Relaxed point defects in K2NbTaO6 (R3)

Each is one defect in a periodic cell, named by the atoms that it adds and removes. Nearby atoms may have rearranged, and its site needn't be the most stable one. Unless it was free, the lattice is the bulk crystal's, which may come from another functional.

O in place of one K atom (K11Nb6O37Ta6, charge -3), loosely relaxed in r2SCAN:
60
Lattice="-2.7238 -7.863 5.9153 -8.1714 1.5726 5.9153 -8.1714 -1.5726 -5.9153" pbc="T T T"
O -9.904 -1.068 -3.985
Nb -8.282 -1.496 -3.029
Ta -8.247 -4.616 -2.707
O -6.755 -1.053 -1.751
O -4.014 -0.49 -1.831
O -9.356 -5.791 -1.672
O -8.716 -3.034 -1.705
O -12.185 -0.949 -1.643
K -11.04 -3.027 -0.498
K -5.214 -2.887 -0.45
K -10.981 -6.152 0.535
K -13.765 -1.581 0.542
K -8.082 -1.73 0.694
O -6.792 -3.988 1.553
O -9.847 -8.207 1.808
O -13.316 -6.273 1.829
O -7.917 -6.321 1.795
O -15.326 -4.182 1.835
O -9.773 -4.125 1.826
O -4.325 -4.14 1.817
O -12.472 -3.515 1.797
O -10.543 -1.557 1.775
O -5.314 -1.546 1.777
O -15.972 -1.523 1.897
Nb -13.7 -4.623 2.806
Nb -10.974 0.058 2.754
Nb -8.129 -4.578 2.905
Nb -2.81 -4.584 2.882
Nb -5.534 0.006 2.893
Ta -8.278 -7.773 3.081
Ta -5.644 -3.127 3.117
Ta -13.722 -7.763 3.215
Ta -10.909 -3.14 3.156
O -7.592 -2.602 3.275
O -6.41 -4.676 4.071
O -12.178 -4.24 4.138
O -14.761 -3.406 4.13
O -11.23 -1.505 4.115
O -9.5 0.593 4.119
O -12.137 -8.189 4.234
O -8.64 -6.228 4.152
O -3.147 -6.187 4.202
O -14.142 -6.125 4.17
O -3.92 -3.526 4.162
O -6.728 1.119 4.208
O -9.548 -3.773 4.319
O -5.546 -1.468 4.257
K -16.455 -6.295 5.446
K -5.434 -6.706 5.533
K -10.927 -6.191 5.475
K -8.599 -1.416 5.455
K -8.097 -4.684 6.41
K -13.755 -4.54 6.451
O -15.327 -7.397 7.665
O -12.523 -6.575 7.699
O -9.871 -7.343 7.77
O -7.072 -6.643 7.824
O -10.516 -4.67 7.769
O -9.759 -1.851 7.829
Ta -10.972 -6.195 9.043

O in place of one K atom (K11Nb6O37Ta6, charge +2, atomic moments summing to 0.9 μB), loosely relaxed in r2SCAN:
60
Lattice="-2.7238 -7.863 5.9153 -8.1714 1.5726 5.9153 -8.1714 -1.5726 -5.9153" pbc="T T T"
O -9.868 -1.18 -4.163
Nb -8.233 -1.587 -3.188
O -9.266 -5.901 -1.908
O -8.47 -3.154 -1.864
O -12.082 -1.254 -1.767
O -6.757 -1.032 -1.844
O -9.424 -0.516 -1.829
O -3.998 -0.467 -1.741
K -5.824 -2.983 -0.487
K -10.565 -2.974 -0.425
K -10.91 -6.18 0.405
K -2.846 -1.679 0.542
K -13.605 -1.674 0.559
O -8.323 -1.151 1.369
O -9.768 -8.236 1.717
O -13.21 -6.406 1.725
O -7.771 -6.322 1.74
O -15.136 -4.237 1.652
O -4.295 -4.221 1.734
O -15.954 -1.603 1.697
O -9.78 -4.302 1.844
O -12.312 -3.597 1.817
O -6.95 -3.532 1.827
O -5.095 -1.592 1.814
O -12.519 0.426 1.791
O -9.564 -1.363 1.872
O -7.611 -0.185 2.078
Nb -13.618 -4.769 2.684
Nb -2.666 -4.662 2.692
Nb -8.086 -4.714 2.781
Nb -5.379 -0.084 2.945
Ta -8.299 -7.824 3.037
Ta -16.268 -3.15 3.031
Nb -11.018 0.157 2.952
Ta -13.659 -7.879 3.059
Ta -5.386 -3.161 3.136
Ta -10.864 -3.449 3.231
O -11.338 -1.638 3.687
O -14.129 -6.283 4.019
O -14.655 -3.58 4.004
O -3.69 -3.441 4.009
O -8.581 -6.265 4.103
O -6.504 -4.38 4.106
O -3.238 -6.138 4.165
O -11.964 -4.606 4.154
O -9.215 -3.603 4.172
O -5.81 -1.606 4.221
O -9.549 0.617 4.305
K -8.192 -1.468 5.295
K -16.39 -6.335 5.363
K -10.833 -6.669 5.505
K -5.538 -6.378 5.453
K -13.629 -4.658 6.309
K -8.179 -4.68 6.391
O -9.624 -2.034 7.575
O -7.115 -6.727 7.739
O -10.505 -4.844 7.729
O -12.57 -6.543 7.817
Ta -11.117 -6.131 9.129
O -9.397 -6.709 9.754

O in place of one K atom (K11Nb6O37Ta6, charge -2, atomic moments summing to 0.9 μB), relaxed in r2SCAN:
60
Lattice="-2.7238 -7.863 5.9153 -8.1714 1.5726 5.9153 -8.1714 -1.5726 -5.9153" pbc="T T T"
Nb -8.284 -1.503 -3.069
Ta -8.243 -4.619 -2.707
O -6.735 -1.088 -1.766
O -4.001 -0.506 -1.813
O -9.375 -5.79 -1.68
O -8.722 -3.032 -1.728
O -12.176 -0.995 -1.65
K -11.032 -3.055 -0.485
K -5.172 -2.859 -0.436
K -11.012 -6.175 0.533
K -13.742 -1.578 0.554
K -8.148 -1.614 0.558
O -6.828 -3.88 1.58
O -9.827 -8.202 1.807
O -7.876 -6.3 1.829
O -15.31 -4.179 1.849
O -9.791 -4.178 1.844
O -4.358 -4.172 1.847
O -12.465 -3.521 1.819
O -10.566 -1.572 1.771
O -5.233 -1.555 1.826
O -12.624 -8.919 1.911
O -13.318 -6.274 1.851
O -15.975 -1.536 1.878
Nb -13.699 -4.629 2.829
Nb -10.959 0.049 2.757
Nb -8.189 -4.646 2.925
Nb -2.788 -4.604 2.872
Nb -5.529 0.016 2.896
O -7.645 -2.597 2.956
Ta -8.267 -7.815 3.103
Ta -5.587 -3.116 3.139
Ta -13.714 -7.772 3.227
Ta -10.915 -3.136 3.159
O -6.511 -4.539 4.122
O -11.196 -1.509 4.128
O -9.486 0.58 4.119
O -12.118 -8.199 4.222
O -8.639 -6.251 4.174
O -3.15 -6.19 4.197
O -14.124 -6.14 4.195
O -12.165 -4.221 4.163
O -3.921 -3.52 4.167
O -14.776 -3.421 4.156
O -9.494 -3.747 4.311
O -5.68 -1.498 4.279
K -5.464 -6.662 5.532
K -16.455 -6.283 5.452
K -10.935 -6.179 5.473
K -8.56 -1.415 5.457
K -13.737 -4.555 6.442
K -8.126 -4.68 6.457
O -15.318 -7.38 7.677
O -12.507 -6.598 7.697
O -9.845 -7.333 7.768
O -7.075 -6.631 7.837
O -10.527 -4.673 7.764
O -9.752 -1.88 7.812
Ta -10.965 -6.202 9.054
O -9.445 -6.741 10.13

O in place of one Ta atom (K12Nb6O37Ta5, charge +1, atomic moments summing to 1.7 μB), loosely relaxed in r2SCAN:
60
Lattice="-2.7238 -7.863 5.9153 -8.1714 1.5726 5.9153 -8.1714 -1.5726 -5.9153" pbc="T T T"
O -9.891 -1.13 -4.08
Nb -8.145 -1.503 -3.287
O -7.496 -4.283 -2.366
O -6.627 -1.104 -1.849
O -8.079 -3.266 -1.657
O -12.135 -1.148 -1.713
O -9.384 -0.637 -1.699
K -10.757 -3.061 -0.577
K -5.406 -2.949 -0.432
K -10.92 -6.132 0.461
K -2.563 -1.614 0.503
K -8.218 -1.541 0.535
K -13.617 -1.671 0.568
O -16.049 -1.316 1.517
O -15.023 -4.39 1.643
O -12.302 -3.666 1.724
O -9.757 -8.03 1.795
O -7.698 -6.254 1.815
O -4.544 -4.379 1.762
O -9.708 -4.219 1.794
O -10.578 -1.642 1.772
O -7.06 0.401 1.801
O -13.013 -6.451 1.863
O -6.992 -3.364 1.918
O -4.887 -1.594 1.894
Nb -3.07 -4.95 2.747
Nb -13.597 -4.802 2.651
Nb -8.151 -4.666 2.83
Nb -10.966 -0.036 2.758
Nb -5.414 0.033 2.822
Ta -8.162 -7.808 3.132
Ta -10.923 -3.167 3.147
Ta -13.619 -7.89 3.213
Ta -5.495 -3.066 3.214
O -17.398 -4.368 3.264
O -6.581 -8.315 4.129
O -3.274 -6.331 4.103
O -14.101 -6.239 4.102
O -3.769 -3.56 4.055
O -11.329 -1.546 4.129
O -9.333 0.307 4.095
O -8.526 -6.223 4.163
O -6.591 -4.261 4.214
O -12.134 -4.231 4.161
O -9.336 -3.61 4.171
O -5.892 -1.508 4.193
O -14.752 -3.416 4.255
K -10.917 -6.352 5.296
K -16.406 -6.273 5.396
K -5.549 -6.309 5.501
K -8.13 -1.626 5.518
K -13.643 -4.858 6.34
K -8.246 -4.736 6.437
O -10.634 -4.846 7.619
O -15.287 -7.386 7.686
O -12.44 -6.796 7.67
O -7.012 -6.613 7.786
O -9.581 -2.192 8.026
Ta -10.927 -6.434 9.004
O -9.34 -6.701 10.038

O in place of one Ta atom (K12Nb6O37Ta5, charge +3, atomic moments summing to 3.4 μB), loosely relaxed in r2SCAN:
60
Lattice="-2.7238 -7.863 5.9153 -8.1714 1.5726 5.9153 -8.1714 -1.5726 -5.9153" pbc="T T T"
O -9.964 -1.351 -3.727
Nb -8.018 -1.523 -3.261
O -6.579 -1.162 -1.867
O -9.432 -0.627 -1.788
O -8.014 -3.299 -1.714
O -12.223 -1.127 -1.649
K -10.706 -3.068 -0.701
K -5.38 -3.002 -0.425
K -10.972 -6.048 0.528
K -8.197 -1.59 0.522
K -2.605 -1.631 0.512
K -13.548 -1.704 0.58
O -15.957 -1.217 1.423
O -15.062 -4.385 1.561
O -9.65 -4.124 1.74
O -10.579 -1.616 1.717
O -9.819 -7.945 1.845
O -7.7 -6.259 1.801
O -4.465 -4.377 1.767
O -7.092 0.363 1.815
O -13.153 -6.497 1.86
O -12.354 -3.679 1.9
O -6.938 -3.414 1.883
O -4.906 -1.617 1.901
Nb -13.75 -4.865 2.66
Nb -10.972 0.015 2.745
Nb -2.99 -4.935 2.76
Nb -8.107 -4.665 2.797
Nb -5.501 -0.04 2.85
Ta -8.146 -7.775 3.133
Ta -10.772 -3.065 3.086
Ta -13.829 -7.866 3.237
Ta -5.455 -3.116 3.21
O -17.39 -4.209 3.34
O -15.514 -2.656 3.47
O -12.043 -4.325 3.949
O -6.575 -8.278 4.119
O -3.201 -6.308 4.131
O -14.245 -6.211 4.129
O -8.553 -6.21 4.144
O -3.763 -3.581 4.085
O -11.292 -1.531 4.108
O -9.391 0.369 4.101
O -6.573 -4.319 4.177
O -9.284 -3.555 4.158
O -14.763 -3.498 4.228
O -5.886 -1.556 4.201
O -6.665 1.092 4.153
K -10.896 -6.379 5.321
K -16.557 -6.282 5.438
K -5.496 -6.337 5.497
K -8.144 -1.55 5.49
K -13.653 -4.827 6.356
K -8.241 -4.771 6.391
O -10.575 -4.845 7.643
O -15.301 -7.359 7.682
O -12.448 -6.769 7.658
O -7.042 -6.668 7.798
O -9.561 -2.094 8.077
Ta -10.936 -6.411 9.023

O in place of one Ta atom (K12Nb6O37Ta5, charge -1), loosely relaxed in r2SCAN:
60
Lattice="-2.7238 -7.863 5.9153 -8.1714 1.5726 5.9153 -8.1714 -1.5726 -5.9153" pbc="T T T"
O -9.716 -1.217 -4.116
Nb -8.033 -1.718 -3.273
O -8.167 -4.77 -2.321
O -6.504 -1.29 -1.873
O -9.24 -5.63 -1.79
O -8.38 -3.399 -1.766
O -12.032 -1.244 -1.806
O -9.291 -0.682 -1.71
K -5.496 -3.306 -0.486
K -10.758 -3.15 -0.531
K -13.451 -1.584 0.439
K -2.811 -1.429 0.402
K -10.794 -6.206 0.472
K -8.116 -1.457 0.54
O -15.102 -4.609 1.586
O -15.729 -1.492 1.573
O -9.706 -8.163 1.802
O -7.819 -6.248 1.801
O -9.865 -4.215 1.849
O -12.437 -3.592 1.787
O -5.07 -1.667 1.788
O -10.531 -1.592 1.804
O -12.924 -6.442 1.899
O -4.56 -4.411 1.876
O -7.11 -3.45 1.88
Nb -2.772 -4.604 2.639
Nb -13.696 -4.819 2.67
Nb -8.27 -4.673 2.832
Nb -5.393 -0.01 2.758
Nb -10.865 0.072 2.763
Ta -8.179 -7.834 3.113
Ta -13.503 -7.967 3.161
Ta -11.024 -3.089 3.182
Ta -5.521 -3.149 3.182
O -6.519 -8.151 4.063
O -14.017 -6.34 4.107
O -8.687 -6.287 4.129
O -3.86 -3.53 4.098
O -5.912 -1.519 4.123
O -11.354 -1.433 4.123
O -9.308 0.507 4.108
O -2.863 -6.193 4.169
O -6.7 -4.293 4.188
O -12.318 -4.063 4.223
O -15.063 -3.689 4.157
O -9.467 -3.624 4.201
K -16.381 -6.248 5.345
K -11.049 -6.203 5.306
K -5.277 -6.194 5.42
K -8.204 -1.62 5.58
K -8.277 -4.907 6.397
K -13.717 -4.842 6.441
O -10.032 -1.93 7.484
O -15.181 -7.299 7.656
O -9.68 -7.297 7.657
O -6.854 -6.755 7.692
O -12.341 -6.714 7.667
O -10.572 -4.73 7.65
Ta -10.815 -6.22 9.04
O -9.219 -6.713 10.002

O in place of one Ta atom (K12Nb6O37Ta5, charge -3), loosely relaxed in r2SCAN:
60
Lattice="-2.7238 -7.863 5.9153 -8.1714 1.5726 5.9153 -8.1714 -1.5726 -5.9153" pbc="T T T"
O -9.8 -1.214 -4.03
Nb -8.034 -1.586 -3.248
O -7.774 -4.486 -2.352
O -9.618 -6.242 -1.77
O -8.035 -3.169 -1.813
O -6.52 -1.095 -1.781
O -12.058 -1.23 -1.743
O -9.314 -0.575 -1.67
K -10.518 -3.204 -0.672
K -5.412 -3.093 -0.407
K -10.983 -6.236 0.414
K -2.646 -1.49 0.397
K -13.444 -1.711 0.453
K -8.157 -1.472 0.516
O -15.762 -1.233 1.434
O -15.057 -4.512 1.593
O -10.549 -1.684 1.716
O -9.788 -4.318 1.824
O -12.37 -3.682 1.754
O -4.965 -1.59 1.807
O -12.549 0.462 1.782
O -9.714 -7.968 1.905
O -13.003 -6.46 1.934
O -7.635 -6.243 1.859
O -4.611 -4.379 1.923
O -7.111 -3.373 1.857
Nb -13.695 -4.776 2.724
Nb -10.899 -0.058 2.718
Nb -2.664 -4.658 2.783
Nb -8.157 -4.644 2.834
Nb -5.469 0.029 2.798
Ta -10.961 -3.199 3.125
Ta -5.436 -3.112 3.134
Ta -13.567 -7.918 3.222
Ta -8.106 -7.79 3.159
O -9.305 0.174 3.983
O -6.471 -8.261 4.09
O -3.524 -6.456 4.101
O -14.098 -6.286 4.146
O -14.615 -3.397 4.058
O -3.838 -3.396 4.116
O -11.414 -1.566 4.05
O -5.961 -1.451 4.098
O -8.482 -6.222 4.216
O -12.103 -4.283 4.183
O -6.657 -4.185 4.194
O -9.366 -3.595 4.159
K -10.882 -6.297 5.352
K -16.369 -6.276 5.465
K -5.619 -6.18 5.524
K -8.157 -1.621 5.605
K -13.576 -4.767 6.401
K -8.344 -4.733 6.485
O -10.035 -2.032 7.455
O -9.732 -7.4 7.649
O -12.431 -6.797 7.609
O -10.59 -4.824 7.71
O -6.957 -6.638 7.784
Ta -10.969 -6.276 9.039
O -9.326 -6.62 9.998

O in place of one Ta atom (K12Nb6O37Ta5, charge -5), loosely relaxed in r2SCAN:
60
Lattice="-2.7238 -7.863 5.9153 -8.1714 1.5726 5.9153 -8.1714 -1.5726 -5.9153" pbc="T T T"
O -10.065 -1.217 -3.923
Nb -8.304 -1.679 -3.097
O -9.462 -6.352 -1.817
O -8.699 -2.905 -1.808
O -6.704 -1.085 -1.707
O -12.255 -0.991 -1.677
O -3.953 -0.598 -1.69
K -10.922 -3.009 -0.616
K -5.391 -2.955 -0.436
K -10.984 -6.147 0.418
K -8.351 -1.615 0.472
K -13.626 -1.808 0.648
K -2.572 -1.643 0.551
O -14.967 -4.324 1.383
O -15.986 -1.143 1.401
O -12.14 -3.884 1.599
O -9.607 -4.242 1.734
O -10.68 -1.654 1.742
O -13.15 -6.417 1.842
O -4.464 -4.348 1.812
O -6.976 -3.381 1.821
O -4.91 -1.548 1.836
O -7.572 -6.309 1.854
O -7.192 0.266 1.873
O -12.681 0.375 1.882
O -9.832 -7.898 1.99
Nb -13.734 -4.613 2.661
Nb -8.041 -4.679 2.795
Nb -2.536 -4.723 2.768
Nb -11.024 -0.107 2.875
Nb -5.542 0.035 2.862
Ta -8.283 -7.851 3.147
Ta -10.912 -3.295 3.066
Ta -5.316 -3.138 3.064
Ta -13.712 -7.735 3.197
O -13.707 -2.616 3.236
O -14.367 -6.089 4.007
O -3.671 -3.415 4.002
O -3.554 -6.389 4.079
O -11.889 -4.525 4.079
O -6.494 -4.269 4.122
O -9.231 -3.606 4.073
O -14.52 -3.447 4.146
O -9.451 0.269 4.129
O -8.434 -6.225 4.202
O -11.232 -1.688 4.157
O -5.815 -1.532 4.154
O -12.213 -8.047 4.266
K -8.142 -1.536 5.445
K -10.716 -6.39 5.457
K -5.692 -6.351 5.544
K -16.432 -6.458 5.55
K -13.495 -4.772 6.294
K -8.31 -4.561 6.451
O -9.841 -2.261 7.355
O -12.583 -6.795 7.733
O -10.555 -4.932 7.718
O -7.197 -6.577 7.774
Ta -11.077 -6.302 9.075
O -9.484 -6.722 10.08

O in place of one Ta atom (K12Nb6O37Ta5, charge +2, atomic moments summing to 0.8 μB), loosely relaxed in r2SCAN:
60
Lattice="-2.7238 -7.863 5.9153 -8.1714 1.5726 5.9153 -8.1714 -1.5726 -5.9153" pbc="T T T"
O -9.822 -1.132 -4.12
Nb -8.112 -1.463 -3.274
O -7.597 -4.287 -2.242
O -6.64 -1.142 -1.875
O -9.356 -0.634 -1.758
O -12.114 -1.129 -1.724
O -8.055 -3.269 -1.523
K -10.783 -3.047 -0.566
K -5.366 -2.968 -0.387
K -10.906 -6.114 0.44
K -2.599 -1.591 0.497
K -13.564 -1.661 0.555
K -8.232 -1.493 0.571
O -15.041 -4.343 1.652
O -12.276 -3.708 1.678
O -15.934 -1.429 1.691
O -9.747 -8.038 1.764
O -13.04 -6.45 1.792
O -7.685 -6.257 1.84
O -4.611 -4.434 1.8
O -9.701 -4.207 1.792
O -10.601 -1.646 1.764
O -7.03 0.421 1.8
O -4.896 -1.616 1.907
O -7.025 -3.345 1.952
Nb -13.575 -4.812 2.61
Nb -3.086 -4.946 2.737
Nb -8.163 -4.661 2.847
Nb -10.946 -0.033 2.768
Nb -5.416 0.013 2.826
Ta -8.137 -7.8 3.123
Ta -10.928 -3.154 3.125
Ta -13.628 -7.892 3.167
O -17.401 -4.318 3.157
Ta -5.505 -3.075 3.238
O -3.761 -3.546 4.046
O -6.596 -8.327 4.137
O -3.231 -6.318 4.114
O -14.074 -6.245 4.057
O -12.229 -4.165 4.123
O -11.301 -1.541 4.129
O -9.343 0.346 4.105
O -8.547 -6.25 4.166
O -6.62 -4.253 4.239
O -9.392 -3.653 4.187
O -5.884 -1.503 4.211
O -14.811 -3.408 4.26
K -10.927 -6.29 5.301
K -16.386 -6.309 5.383
K -5.534 -6.318 5.469
K -8.147 -1.619 5.505
K -13.65 -4.908 6.351
K -8.241 -4.753 6.452
O -10.638 -4.851 7.618
O -15.255 -7.356 7.68
O -12.407 -6.83 7.662
O -6.977 -6.662 7.759
O -9.657 -2.175 7.938
Ta -10.91 -6.412 9.007
O -9.331 -6.716 10.044

O in place of one Ta atom (K12Nb6O37Ta5, charge -2, atomic moments summing to 0.9 μB), loosely relaxed in r2SCAN:
60
Lattice="-2.7238 -7.863 5.9153 -8.1714 1.5726 5.9153 -8.1714 -1.5726 -5.9153" pbc="T T T"
O -9.778 -1.203 -4.062
Nb -8.041 -1.604 -3.264
O -7.839 -4.56 -2.329
O -9.533 -6.057 -1.779
O -8.126 -3.296 -1.758
O -12.058 -1.233 -1.755
O -6.528 -1.183 -1.826
O -9.312 -0.644 -1.68
K -10.607 -3.176 -0.605
K -5.406 -3.143 -0.418
K -10.927 -6.221 0.41
K -13.461 -1.682 0.443
K -2.695 -1.477 0.41
K -8.129 -1.473 0.539
O -15.762 -1.329 1.507
O -15.04 -4.524 1.584
O -12.367 -3.656 1.747
O -10.527 -1.653 1.75
O -7.684 -6.266 1.845
O -9.802 -4.289 1.83
O -7.095 -3.431 1.84
O -5.015 -1.603 1.787
O -9.733 -8.021 1.87
O -12.968 -6.465 1.91
O -4.559 -4.36 1.911
Nb -13.649 -4.817 2.674
Nb -10.889 -0.016 2.735
Nb -8.184 -4.665 2.828
Nb -2.666 -4.62 2.756
Nb -5.459 0.023 2.781
Ta -8.129 -7.813 3.149
Ta -10.963 -3.159 3.141
Ta -5.459 -3.121 3.139
Ta -13.559 -7.945 3.216
O -9.313 0.274 4.031
O -6.495 -8.236 4.091
O -14.051 -6.301 4.132
O -14.77 -3.47 4.1
O -3.853 -3.418 4.115
O -11.384 -1.525 4.076
O -5.952 -1.464 4.089
O -3.333 -6.369 4.158
O -8.549 -6.252 4.19
O -12.18 -4.201 4.182
O -6.672 -4.216 4.182
O -9.389 -3.605 4.169
K -10.945 -6.268 5.345
K -16.362 -6.262 5.429
K -5.536 -6.184 5.492
K -8.159 -1.618 5.579
K -13.602 -4.76 6.427
K -8.324 -4.769 6.462
O -9.998 -2.001 7.465
O -12.413 -6.751 7.641
O -15.255 -7.387 7.693
O -9.725 -7.353 7.651
O -10.573 -4.779 7.718
O -6.923 -6.665 7.765
Ta -10.927 -6.251 9.055
O -9.293 -6.643 10.005

O in place of one Ta atom (K12Nb6O37Ta5, charge -4, atomic moments summing to 0.9 μB), loosely relaxed in r2SCAN:
60
Lattice="-2.7238 -7.863 5.9153 -8.1714 1.5726 5.9153 -8.1714 -1.5726 -5.9153" pbc="T T T"
O -10.024 -1.228 -3.924
Nb -8.263 -1.688 -3.078
O -9.432 -6.328 -1.843
O -8.635 -2.92 -1.784
O -6.678 -1.082 -1.704
O -12.212 -1.022 -1.671
O -3.934 -0.575 -1.716
K -10.86 -3.053 -0.611
K -5.42 -2.932 -0.377
K -10.96 -6.184 0.389
K -8.326 -1.576 0.476
K -2.588 -1.639 0.536
K -13.573 -1.794 0.591
O -14.97 -4.317 1.433
O -15.893 -1.169 1.451
O -12.172 -3.841 1.62
O -9.625 -4.273 1.749
O -13.145 -6.435 1.808
O -4.476 -4.35 1.825
O -6.99 -3.376 1.84
O -10.63 -1.672 1.754
O -4.909 -1.558 1.844
O -7.558 -6.296 1.856
O -7.168 0.286 1.855
O -12.671 0.383 1.857
O -9.82 -7.898 1.988
Nb -13.678 -4.718 2.61
Nb -8.043 -4.682 2.798
Nb -2.533 -4.723 2.762
Nb -11.027 -0.085 2.846
Nb -5.539 0.024 2.849
Ta -8.277 -7.839 3.143
Ta -10.881 -3.263 3.064
Ta -5.318 -3.146 3.09
Ta -13.693 -7.797 3.212
O -14.028 -2.567 3.27
O -14.295 -6.11 4.012
O -3.674 -3.432 4.018
O -3.524 -6.402 4.091
O -12.025 -4.386 4.079
O -6.512 -4.263 4.142
O -9.267 -3.603 4.098
O -14.669 -3.438 4.1
O -11.375 -1.683 4.103
O -9.454 0.238 4.107
O -8.451 -6.218 4.198
O -5.81 -1.528 4.157
O -12.175 -8.063 4.26
K -10.753 -6.315 5.429
K -16.425 -6.456 5.526
K -5.682 -6.36 5.529
K -8.118 -1.523 5.47
K -13.504 -4.776 6.342
K -8.303 -4.57 6.461
O -9.86 -2.262 7.334
O -12.569 -6.794 7.715
O -10.554 -4.935 7.724
O -7.167 -6.587 7.788
Ta -11.065 -6.314 9.077
O -9.471 -6.74 10.08

O in place of one Nb atom (K12Nb5O37Ta6, charge +1, atomic moments summing to 1.7 μB), loosely relaxed in r2SCAN:
60
Lattice="-2.7238 -7.863 5.9153 -8.1714 1.5726 5.9153 -8.1714 -1.5726 -5.9153" pbc="T T T"
O -8.255 -3.049 -4.261
O -9.779 -1.366 -4.181
O -8.725 -1.952 -3.572
O -6.745 -0.918 -2.079
O -9.269 -6.035 -1.795
O -12.219 -1.007 -1.697
O -8.512 -3.334 -1.59
K -5.601 -3.062 -0.568
K -10.929 -3.039 -0.59
K -2.749 -1.788 0.405
K -8.213 -1.514 0.378
K -10.82 -6.333 0.526
K -13.771 -1.623 0.571
O -15.16 -4.036 1.692
O -12.377 -3.558 1.712
O -10.453 -1.658 1.74
O -7.018 0.455 1.748
O -13.145 -6.371 1.817
O -7.713 -6.293 1.768
O -9.743 -4.287 1.789
O -4.339 -4.287 1.78
O -6.973 -3.466 1.817
O -4.99 -1.631 1.792
O -12.572 0.462 1.808
O -9.87 -8.078 2.679
Nb -13.616 -4.7 2.691
Nb -10.868 -0.065 2.702
Nb -2.74 -4.789 2.756
Nb -8.133 -4.606 2.814
Nb -5.411 0.012 2.772
Ta -7.893 -7.671 3.136
Ta -10.92 -3.184 3.08
Ta -5.372 -3.108 3.144
Ta -16.37 -3.206 3.202
Ta -13.647 -7.785 3.272
O -14.24 -6.157 4.046
O -12.068 -4.381 4.039
O -11.424 -1.593 4.032
O -9.345 0.279 4.014
O -3.151 -6.338 4.099
O -14.693 -3.58 4.067
O -9.329 -3.595 4.128
O -3.795 -3.63 4.131
O -6.655 1.067 4.123
O -6.445 -8.293 4.159
O -8.301 -6.17 4.227
O -6.614 -4.154 4.173
O -5.722 -1.518 4.156
O -12.243 -8.204 4.302
K -10.77 -6.294 5.308
K -8.113 -1.614 5.308
K -16.368 -6.433 5.426
K -5.432 -6.202 5.419
K -13.562 -4.729 6.301
K -8.122 -4.676 6.513
O -12.445 -6.738 7.628
O -6.873 -6.795 7.684
O -10.516 -4.814 7.658
O -9.678 -2.067 7.731
Ta -10.905 -6.349 8.982

O in place of one Nb atom (K12Nb5O37Ta6, charge +3), loosely relaxed in r2SCAN:
60
Lattice="-2.7238 -7.863 5.9153 -8.1714 1.5726 5.9153 -8.1714 -1.5726 -5.9153" pbc="T T T"
O -9.858 -1.681 -3.831
O -8.655 -2.169 -3.279
O -6.838 -0.844 -2.163
O -8.948 -3.087 -2.105
O -9.346 -5.847 -1.783
O -11.979 -1.051 -1.695
K -5.491 -3.148 -0.56
K -11.072 -3.246 -0.539
K -2.699 -1.781 0.353
K -8.189 -1.534 0.395
K -10.772 -6.355 0.54
K -13.67 -1.57 0.541
O -15.194 -4.17 1.695
O -12.438 -3.571 1.735
O -10.516 -1.622 1.669
O -16.211 -1.528 1.719
O -13.112 -6.367 1.816
O -7.938 -6.37 1.788
O -4.32 -4.331 1.768
O -9.781 -4.224 1.764
O -6.967 -3.574 1.758
O -4.991 -1.648 1.757
O -6.923 0.417 1.762
Nb -10.856 -0.014 2.645
Nb -2.748 -4.829 2.777
Nb -13.599 -4.707 2.757
Nb -8.197 -4.619 2.808
Nb -5.347 -0.039 2.781
Ta -16.392 -3.28 3.001
Ta -5.398 -3.16 3.094
Ta -10.945 -3.118 3.06
Ta -13.597 -7.828 3.158
O -10.605 -7.811 3.187
Ta -7.938 -7.694 3.214
O -11.408 -1.513 3.986
O -9.313 0.261 3.989
O -6.424 -8.197 4.138
O -11.735 -7.917 4.054
O -3.053 -6.378 4.149
O -14.081 -6.254 4.097
O -12.146 -4.249 4.091
O -3.894 -3.763 4.138
O -14.821 -3.565 4.058
O -9.387 -3.587 4.113
O -5.623 -1.531 4.133
O -6.535 1.027 4.124
O -8.321 -6.143 4.24
O -6.692 -4.094 4.152
K -16.343 -6.347 5.346
K -8.047 -1.656 5.258
K -5.387 -6.114 5.364
K -10.717 -5.999 5.429
K -13.695 -4.731 6.37
K -8.096 -4.712 6.49
O -12.375 -6.727 7.611
O -9.661 -2.193 7.619
O -15.314 -7.349 7.736
O -6.748 -6.762 7.713
O -10.436 -4.853 7.737
Ta -10.829 -6.385 9.022

O in place of one Nb atom (K12Nb5O37Ta6, charge -1), loosely relaxed in r2SCAN:
60
Lattice="-2.7238 -7.863 5.9153 -8.1714 1.5726 5.9153 -8.1714 -1.5726 -5.9153" pbc="T T T"
O -7.935 -2.918 -4.12
O -8.194 -1.512 -3.566
Ta -8.321 -4.562 -2.67
O -9.348 -5.977 -1.83
O -12.095 -1.09 -1.783
O -8.822 -3.24 -1.588
O -6.313 -1.227 -1.589
K -11.086 -3.131 -0.474
K -5.365 -3.292 -0.441
K -8.159 -1.528 0.277
K -10.861 -6.329 0.523
K -13.763 -1.571 0.496
K -2.688 -1.418 0.456
O -8.054 -6.422 1.726
O -15.247 -4.003 1.689
O -12.18 -8.927 1.784
O -9.846 -8.492 1.809
O -13.22 -6.27 1.805
O -4.406 -4.431 1.835
O -9.887 -4.303 1.821
O -7.032 -3.635 1.799
O -12.477 -3.453 1.796
O -10.438 -1.652 1.785
O -4.979 -1.742 1.789
O -12.522 0.389 1.807
Nb -13.748 -4.608 2.728
Nb -5.33 -0.065 2.72
Nb -10.832 0.001 2.712
Nb -8.259 -4.799 2.766
Nb -2.716 -4.75 2.771
Ta -5.481 -3.23 3.129
Ta -10.953 -3.143 3.138
Ta -13.572 -7.751 3.231
Ta -8.139 -7.984 3.251
O -6.38 -8.176 4.029
O -14.343 -6.16 3.998
O -9.244 0.34 4.031
O -3.059 -6.354 4.102
O -6.704 -4.306 4.147
O -12.209 -4.233 4.127
O -14.837 -3.5 4.101
O -5.815 -1.59 4.101
O -11.257 -1.508 4.122
O -6.526 1.05 4.064
O -8.492 -6.308 4.168
O -9.407 -3.707 4.16
O -3.91 -3.711 4.155
O -12.174 -7.948 4.325
K -8.237 -1.671 5.33
K -16.478 -6.389 5.413
K -5.339 -6.191 5.359
K -10.792 -6.11 5.392
K -13.8 -4.828 6.364
K -8.017 -4.808 6.478
O -9.627 -7.384 7.619
O -6.721 -6.947 7.605
O -12.356 -6.702 7.631
O -10.377 -4.755 7.685
O -9.82 -1.841 7.765
Ta -10.807 -6.339 8.974
